Relaxed structures from a DFT study of these cases:
- cleavage on the (001) plane of TiAl (P4/mmm); L10 structure
- the (001) surface of TiAl (P4/mmm); L10 structure, cut between atomic planes 2.03 Å apart, with Ti outermost on one side and Al on the other

They can include metastable forms, forms that only their symmetry keeps from distorting, and reference structures, such as a clean host or a free molecule. Many lattices were held, and may come from another functional. Learned potentials proposed many of the starting structures, and made any amorphous part.

The crystal (TiAl), relaxed in r2SCAN with the lattice free:
{"group": "P4/mmm", "cell": {"a": 2.811, "c": 4.062}, "sites": [["Al", "1d", 0.5, 0.5, 0.5], ["Ti", "1a", 0, 0, 0]]}

A slab (4 Al and 4 Ti atoms), relaxed in r2SCAN with the first 2 atoms held:
8
Lattice="2.8109 0 0 0 2.8109 0 0 0 26.7" pbc="T T F"
Ti 0 0 12.343
Al 1.405 1.405 14.374
Al 1.405 1.405 6.366
Ti 0 0 8.245
Al 1.405 1.405 10.319
Ti 0 0 16.398
Al 1.405 1.405 18.456
Ti 0 0 20.401

A slab (4 Al and 4 Ti atoms, net moment 1.5 μB), relaxed in r2SCAN with the first 2 atoms held:
8
Lattice="2.8109 0 0 0 2.8109 0 0 0 26.7" pbc="T T F"
Ti 0.001 2.81 12.343
Al 1.406 1.405 14.374
Al 1.409 1.407 6.364
Ti 0.003 0.001 8.246
Al 1.407 1.405 10.318
Ti 0 2.809 16.418
Al 1.405 1.403 18.434
Ti 2.81 2.808 20.399

The crystal (TiAl), relaxed in PBEsol with the lattice free:
{"group": "P4/mmm", "cell": {"a": 2.796, "c": 4.04}, "sites": [["Al", "1d", 0.5, 0.5, 0.5], ["Ti", "1a", 0, 0, 0]]}

The crystal (TiAl), relaxed in RPBE with the lattice free:
{"group": "P4/mmm", "cell": {"a": 2.845, "c": 4.104}, "sites": [["Al", "1d", 0.5, 0.5, 0.5], ["Ti", "1a", 0, 0, 0]]}
